Relaxed structures from a DFT study of Ru(CH3NC(CH3)NCH2)(Me-amd)(CO)2 adsorbed on Ru(10-11)

They can include metastable forms and reference structures, such as a clean host or a free molecule. Learned potentials proposed many of the starting structures, and made any amorphous part.

A slab (C10H17N4O2Ru97), relaxed in rev-vdW-DF2 with the first 48 atoms held:
130
Lattice="12.7002 0 0 -2.2867 12.4927 0 0 0 25" pbc="T T F"
Ru -0.196 1.928 6
Ru 6.154 1.928 6
Ru 1.54 4.01 6
Ru 7.89 4.01 6
Ru 3.275 6.092 6
Ru 9.625 6.092 6
Ru -1.339 8.174 6
Ru 5.011 8.174 6
Ru 0.396 10.256 6
Ru 6.746 10.256 6
Ru 2.132 12.338 6
Ru 8.482 12.338 6
Ru 2.401 1.528 6.343
Ru 8.751 1.528 6.343
Ru 4.136 3.61 6.343
Ru 10.486 3.61 6.343
Ru -0.478 5.692 6.343
Ru 5.872 5.692 6.343
Ru 1.257 7.774 6.343
Ru 7.607 7.774 6.343
Ru 2.993 9.856 6.343
Ru 9.343 9.856 6.343
Ru -1.622 11.938 6.343
Ru 4.728 11.938 6.343
Ru 4.419 1.61 8.058
Ru 10.769 1.61 8.058
Ru -0.196 3.692 8.058
Ru 6.154 3.692 8.058
Ru 1.54 5.774 8.058
Ru 7.89 5.774 8.058
Ru 3.275 7.856 8.058
Ru 9.625 7.856 8.058
Ru -1.339 9.939 8.058
Ru 5.011 9.939 8.058
Ru 0.396 12.021 8.058
Ru 6.746 12.021 8.058
Ru 0.665 1.21 8.401
Ru 7.015 1.21 8.401
Ru 2.401 3.292 8.401
Ru 8.751 3.292 8.401
Ru 4.136 5.374 8.401
Ru 10.486 5.374 8.401
Ru -0.478 7.456 8.401
Ru 5.872 7.456 8.401
Ru 1.257 9.539 8.401
Ru 7.607 9.539 8.401
Ru 2.993 11.621 8.401
Ru 9.343 11.621 8.401
Ru 2.673 1.308 10.139
Ru 4.415 3.383 10.145
Ru 10.759 3.388 10.147
Ru -0.201 5.463 10.148
Ru 6.154 5.455 10.117
Ru 1.533 7.543 10.15
Ru 3.261 9.625 10.148
Ru 9.627 9.631 10.14
Ru 9.011 1.301 10.169
Ru 7.868 7.523 10.164
Ru -1.335 11.713 10.157
Ru 5.003 11.722 10.157
Ru 5.302 0.896 10.489
Ru 11.608 0.903 10.475
Ru 0.657 2.986 10.478
Ru 7.019 2.955 10.502
Ru 8.736 5.049 10.451
Ru 2.394 5.065 10.477
Ru 4.149 7.152 10.485
Ru 10.461 7.154 10.487
Ru -0.501 9.227 10.497
Ru 5.865 9.234 10.485
Ru 1.227 11.302 10.484
Ru 7.586 11.308 10.482
Ru 0.986 0.976 12.121
Ru 2.702 3.053 12.142
Ru 9.056 3.09 12.134
Ru 4.431 5.131 12.139
Ru 10.786 5.124 12.143
Ru -0.158 7.186 12.138
Ru 1.565 9.27 12.143
Ru 7.894 9.306 12.109
Ru 3.246 11.379 12.123
Ru 9.682 11.394 12.142
Ru 6.177 7.246 12.245
Ru 7.34 0.949 12.26
Ru 3.535 0.608 12.406
Ru 5.261 2.685 12.408
Ru 11.641 2.684 12.405
Ru 0.655 4.744 12.425
Ru 7.005 4.775 12.402
Ru 2.391 6.811 12.427
Ru 10.533 8.842 12.441
Ru 9.941 0.588 12.491
Ru 8.804 6.808 12.484
Ru 4.081 8.85 12.488
Ru 5.826 10.899 12.507
Ru -0.417 11.012 12.478
N 5.375 9.456 14.005
C 6.36 8.38 14.147
N 7.716 8.948 14.114
C 9.927 11.161 14.136
C 8.818 8.015 14.264
N 7.484 0.988 14.395
H 5.411 1.382 14.377
Ru 7.955 11.057 14.353
H 9.741 8.581 14.542
N 9.822 0.686 14.561
H 11.811 1.371 14.651
O -1.755 11.108 14.796
H 8.683 7.24 15.041
H 4.015 10.725 14.974
C 8.552 0.859 15.145
C 6.224 1.24 15.111
C 10.883 1.477 15.237
H 6.723 6.535 15.233
C 4.679 9.891 15.237
H 10.597 2.542 15.278
H 5.055 7.098 15.293
C 6.1 7.434 15.312
H 5.933 0.382 15.74
H 6.296 2.141 15.74
H 4.061 9.084 15.66
H 5.41 10.227 15.992
C 8.062 10.751 16.198
H 11.1 1.111 16.252
H 6.31 7.925 16.281
C 8.467 0.965 16.644
H 7.62 0.383 17.03
H 8.308 2.013 16.951
H 9.376 0.6 17.128
O 8.182 10.529 17.337

A slab (C10H17N4O2Ru97), relaxed in rev-vdW-DF2 with the first 48 atoms held:
130
Lattice="12.7002 0 0 -2.2867 12.4927 0 0 0 25" pbc="T T F"
Ru -0.196 1.928 6
Ru 6.154 1.928 6
Ru 1.54 4.01 6
Ru 7.89 4.01 6
Ru 3.275 6.092 6
Ru 9.625 6.092 6
Ru -1.339 8.174 6
Ru 5.011 8.174 6
Ru 0.396 10.256 6
Ru 6.746 10.256 6
Ru 2.132 12.338 6
Ru 8.482 12.338 6
Ru 2.401 1.528 6.343
Ru 8.751 1.528 6.343
Ru 4.136 3.61 6.343
Ru 10.486 3.61 6.343
Ru -0.478 5.692 6.343
Ru 5.872 5.692 6.343
Ru 1.257 7.774 6.343
Ru 7.607 7.774 6.343
Ru 2.993 9.856 6.343
Ru 9.343 9.856 6.343
Ru -1.622 11.938 6.343
Ru 4.728 11.938 6.343
Ru 4.419 1.61 8.058
Ru 10.769 1.61 8.058
Ru -0.196 3.692 8.058
Ru 6.154 3.692 8.058
Ru 1.54 5.774 8.058
Ru 7.89 5.774 8.058
Ru 3.275 7.856 8.058
Ru 9.625 7.856 8.058
Ru -1.339 9.939 8.058
Ru 5.011 9.939 8.058
Ru 0.396 12.021 8.058
Ru 6.746 12.021 8.058
Ru 0.665 1.21 8.401
Ru 7.015 1.21 8.401
Ru 2.401 3.292 8.401
Ru 8.751 3.292 8.401
Ru 4.136 5.374 8.401
Ru 10.486 5.374 8.401
Ru -0.478 7.456 8.401
Ru 5.872 7.456 8.401
Ru 1.257 9.539 8.401
Ru 7.607 9.539 8.401
Ru 2.993 11.621 8.401
Ru 9.343 11.621 8.401
Ru 2.672 1.304 10.143
Ru 9.021 1.31 10.134
Ru 4.415 3.381 10.145
Ru 10.762 3.387 10.141
Ru -0.196 5.463 10.147
Ru 6.148 5.456 10.114
Ru 1.533 7.544 10.15
Ru 3.266 9.632 10.144
Ru 9.615 9.631 10.146
Ru 7.862 7.529 10.159
Ru -1.329 11.713 10.161
Ru 5.005 11.704 10.176
Ru 8.734 5.048 10.447
Ru 5.29 0.892 10.477
Ru 11.62 0.905 10.467
Ru 0.66 2.986 10.477
Ru 7.016 2.957 10.489
Ru 2.397 5.067 10.476
Ru 4.147 7.156 10.492
Ru 10.461 7.153 10.481
Ru -0.503 9.228 10.499
Ru 5.86 9.231 10.505
Ru 1.22 11.301 10.484
Ru 7.595 11.322 10.499
Ru 0.989 0.972 12.131
Ru 2.705 3.05 12.14
Ru 9.062 3.091 12.119
Ru 4.433 5.12 12.14
Ru 10.795 5.122 12.135
Ru -0.152 7.183 12.134
Ru 1.57 9.263 12.14
Ru 7.877 9.301 12.132
Ru 3.239 11.366 12.118
Ru 9.678 11.387 12.124
Ru 7.314 0.92 12.156
Ru 6.175 7.235 12.22
Ru 3.54 0.608 12.41
Ru 5.26 2.677 12.411
Ru 11.654 2.693 12.401
Ru 0.662 4.743 12.425
Ru 7.001 4.761 12.392
Ru 2.396 6.815 12.428
Ru 10.531 8.828 12.436
Ru 9.97 0.615 12.547
Ru 8.803 6.786 12.459
Ru 4.097 8.86 12.498
Ru -0.425 10.997 12.507
Ru 5.823 10.981 12.712
N 7.707 0.204 14.077
N 7.75 8.828 14.134
N 5.393 9.32 14.059
C 9.988 10.974 14.068
C 6.401 8.258 14.151
C 8.848 7.894 14.279
C 8.828 1.041 14.414
Ru 8.052 10.903 14.406
N 10.08 0.46 14.634
H 9.771 8.447 14.568
O -1.608 10.88 14.614
H 3.476 12.144 14.677
H 7.581 2.775 14.767
H 11.166 2.265 15.037
H 9.306 3.088 14.985
H 8.707 7.104 15.037
C 6.603 0.247 15.059
C 8.519 2.339 15.134
H 6.822 6.364 15.122
H 3.831 10.265 15.105
H 6.225 1.272 15.195
H 5.138 6.856 15.215
H 12.047 0.736 15.306
C 6.168 7.234 15.258
C 4.655 9.58 15.313
C 11.074 1.227 15.405
H 4.216 8.656 15.714
H 4.649 12.343 16.033
H 5.327 10.02 16.072
H 8.425 2.153 16.221
H 6.36 7.668 16.257
C 8.138 10.6 16.252
H 10.784 1.248 16.469
O 8.232 10.39 17.394

A slab (C10H17N4O2Ru97), relaxed in rev-vdW-DF2 with the first 48 atoms held:
130
Lattice="12.7002 0 0 -2.2867 12.4927 0 0 0 25" pbc="T T F"
Ru -0.196 1.928 6
Ru 6.154 1.928 6
Ru 1.54 4.01 6
Ru 7.89 4.01 6
Ru 3.275 6.092 6
Ru 9.625 6.092 6
Ru -1.339 8.174 6
Ru 5.011 8.174 6
Ru 0.396 10.256 6
Ru 6.746 10.256 6
Ru 2.132 12.338 6
Ru 8.482 12.338 6
Ru 2.401 1.528 6.343
Ru 8.751 1.528 6.343
Ru 4.136 3.61 6.343
Ru 10.486 3.61 6.343
Ru -0.478 5.692 6.343
Ru 5.872 5.692 6.343
Ru 1.257 7.774 6.343
Ru 7.607 7.774 6.343
Ru 2.993 9.856 6.343
Ru 9.343 9.856 6.343
Ru -1.622 11.938 6.343
Ru 4.728 11.938 6.343
Ru 4.419 1.61 8.058
Ru 10.769 1.61 8.058
Ru -0.196 3.692 8.058
Ru 6.154 3.692 8.058
Ru 1.54 5.774 8.058
Ru 7.89 5.774 8.058
Ru 3.275 7.856 8.058
Ru 9.625 7.856 8.058
Ru -1.339 9.939 8.058
Ru 5.011 9.939 8.058
Ru 0.396 12.021 8.058
Ru 6.746 12.021 8.058
Ru 0.665 1.21 8.401
Ru 7.015 1.21 8.401
Ru 2.401 3.292 8.401
Ru 8.751 3.292 8.401
Ru 4.136 5.374 8.401
Ru 10.486 5.374 8.401
Ru -0.478 7.456 8.401
Ru 5.872 7.456 8.401
Ru 1.257 9.539 8.401
Ru 7.607 9.539 8.401
Ru 2.993 11.621 8.401
Ru 9.343 11.621 8.401
Ru 2.679 1.296 10.15
Ru 4.427 3.368 10.15
Ru 6.143 5.456 10.125
Ru 1.529 7.552 10.14
Ru 3.265 9.634 10.136
Ru 9.614 9.626 10.14
Ru -1.342 11.704 10.147
Ru 4.99 11.718 10.14
Ru 9.026 1.304 10.155
Ru 10.762 3.379 10.17
Ru -0.216 5.473 10.156
Ru 7.879 7.54 10.159
Ru 5.27 0.914 10.496
Ru 11.616 0.895 10.463
Ru 0.66 2.998 10.463
Ru 7.014 2.983 10.493
Ru 8.781 5.04 10.528
Ru 2.394 5.06 10.471
Ru 4.144 7.142 10.468
Ru 10.468 7.11 10.519
Ru -0.491 9.227 10.48
Ru 5.867 9.23 10.464
Ru 1.249 11.308 10.474
Ru 7.601 11.321 10.476
Ru 0.981 0.947 12.128
Ru 7.304 0.925 12.128
Ru 2.703 3.014 12.134
Ru 4.37 5.151 12.143
Ru -0.172 7.24 12.142
Ru 6.138 7.248 12.149
Ru 1.556 9.304 12.144
Ru 7.908 9.333 12.129
Ru 3.284 11.382 12.143
Ru 9.658 11.375 12.135
Ru 9.071 2.99 12.25
Ru 10.832 5.136 12.272
Ru 9.885 0.489 12.419
Ru 3.525 0.569 12.431
Ru 0.739 4.772 12.405
Ru 2.38 6.863 12.404
Ru 4.103 8.947 12.403
Ru 10.479 8.937 12.411
Ru -0.49 10.987 12.43
Ru 5.848 10.984 12.411
Ru 5.28 2.615 12.466
Ru 11.718 2.635 12.451
Ru 8.766 6.862 12.499
Ru 6.982 4.78 12.57
N 6.067 6.126 13.929
C 4.705 5.697 14.171
N 9.718 2.823 14.283
C 7.077 3.726 14.258
N 11.005 4.705 14.326
C 11.127 3.237 14.371
Ru 8.872 4.679 14.489
H 4.051 6.514 14.524
N 8.195 6.84 14.564
C 6.83 6.974 14.678
H 9.881 0.745 14.752
O 6.334 2.926 14.784
H 4.667 4.834 14.855
H 0.287 5.213 14.938
H 8.254 1.474 14.977
H -0.891 6.535 14.97
C 9.328 1.658 15.082
C -0.769 5.463 15.17
H 10.049 7.537 15.235
H 8.787 8.786 15.196
H 11.985 1.55 15.409
H 0.291 2.996 15.425
C 8.989 7.727 15.43
C 11.954 2.644 15.491
H 5.125 7.928 15.561
C 6.202 7.83 15.731
H 6.64 8.836 15.741
H 9.567 1.816 16.147
H -0.952 5.258 16.239
C 8.654 4.655 16.35
H 11.55 2.914 16.487
H 8.784 7.535 16.496
H 6.362 7.377 16.726
O 8.428 4.644 17.492

A slab (C10H17N4O2Ru97), relaxed in rev-vdW-DF2 with the first 48 atoms held:
130
Lattice="12.7002 0 0 -2.2867 12.4927 0 0 0 25" pbc="T T F"
Ru -0.196 1.928 6
Ru 6.154 1.928 6
Ru 1.54 4.01 6
Ru 7.89 4.01 6
Ru 3.275 6.092 6
Ru 9.625 6.092 6
Ru -1.339 8.174 6
Ru 5.011 8.174 6
Ru 0.396 10.256 6
Ru 6.746 10.256 6
Ru 2.132 12.338 6
Ru 8.482 12.338 6
Ru 2.401 1.528 6.343
Ru 8.751 1.528 6.343
Ru 4.136 3.61 6.343
Ru 10.486 3.61 6.343
Ru -0.478 5.692 6.343
Ru 5.872 5.692 6.343
Ru 1.257 7.774 6.343
Ru 7.607 7.774 6.343
Ru 2.993 9.856 6.343
Ru 9.343 9.856 6.343
Ru -1.622 11.938 6.343
Ru 4.728 11.938 6.343
Ru 4.419 1.61 8.058
Ru 10.769 1.61 8.058
Ru -0.196 3.692 8.058
Ru 6.154 3.692 8.058
Ru 1.54 5.774 8.058
Ru 7.89 5.774 8.058
Ru 3.275 7.856 8.058
Ru 9.625 7.856 8.058
Ru -1.339 9.939 8.058
Ru 5.011 9.939 8.058
Ru 0.396 12.021 8.058
Ru 6.746 12.021 8.058
Ru 0.665 1.21 8.401
Ru 7.015 1.21 8.401
Ru 2.401 3.292 8.401
Ru 8.751 3.292 8.401
Ru 4.136 5.374 8.401
Ru 10.486 5.374 8.401
Ru -0.478 7.456 8.401
Ru 5.872 7.456 8.401
Ru 1.257 9.539 8.401
Ru 7.607 9.539 8.401
Ru 2.993 11.621 8.401
Ru 9.343 11.621 8.401
Ru 2.669 1.307 10.133
Ru 4.416 3.388 10.145
Ru 10.753 3.382 10.147
Ru 6.145 5.455 10.147
Ru 7.88 7.542 10.139
Ru 9.028 1.297 10.151
Ru -0.198 5.464 10.166
Ru 1.526 7.54 10.152
Ru 3.27 9.645 10.162
Ru 9.607 9.631 10.151
Ru -1.358 11.725 10.15
Ru 4.993 11.712 10.151
Ru 5.275 0.876 10.5
Ru 11.632 0.876 10.491
Ru 0.65 3.004 10.487
Ru 7.009 2.979 10.473
Ru 2.381 5.061 10.458
Ru 8.748 5.056 10.485
Ru 10.486 7.148 10.477
Ru 4.1 7.155 10.483
Ru -0.471 9.229 10.492
Ru 5.848 9.225 10.476
Ru 1.267 11.307 10.493
Ru 7.613 11.302 10.495
Ru 0.965 1.023 12.134
Ru 7.324 0.974 12.14
Ru 9.041 3.043 12.146
Ru 2.708 3.061 12.136
Ru 4.436 5.124 12.136
Ru 10.777 5.109 12.138
Ru 6.187 7.182 12.126
Ru 7.854 9.263 12.128
Ru -0.191 7.176 12.235
Ru 1.563 9.333 12.172
Ru 3.279 11.38 12.238
Ru 9.658 11.351 12.247
Ru 3.522 0.642 12.394
Ru 9.879 0.589 12.419
Ru 5.269 2.68 12.418
Ru 11.601 2.651 12.419
Ru 6.999 4.736 12.427
Ru 8.718 6.799 12.405
Ru 10.438 8.841 12.446
Ru 5.894 11.004 12.416
Ru 0.66 4.689 12.458
Ru 2.453 6.838 12.471
Ru 4.216 8.852 12.453
Ru -0.434 11.057 12.461
C -0.149 6.945 14.225
C 2.755 8.067 14.209
N 1.84 9.24 14.212
C 10.279 10.823 14.339
N 2.944 11.317 14.342
H 3.816 8.44 14.436
Ru -0.313 9.04 14.395
N 10.288 9.349 14.391
N -0.977 11.114 14.417
H 5.991 0.769 14.569
O -0.039 6.014 14.974
H 2.563 7.324 15.009
H 8.317 8.885 15.024
C 2.412 10.301 14.959
H 1.268 0.639 15.083
H 11.72 0.12 15.203
H 9.523 7.578 15.196
H 8.341 11.223 15.194
H 0.547 12.302 15.216
C 3.553 12.363 15.181
C 9.364 8.662 15.295
C 9.386 11.525 15.343
C -0.537 12.168 15.329
H 4.537 12.026 15.547
H 5.2 0.125 16.041
C -0.343 8.662 16.236
H 9.542 8.954 16.343
C 2.491 10.113 16.447
H 9.678 11.289 16.384
H -0.765 11.904 16.377
H 2.202 9.093 16.717
H 3.511 10.304 16.814
H 1.817 10.808 16.976
O -0.412 8.368 17.357
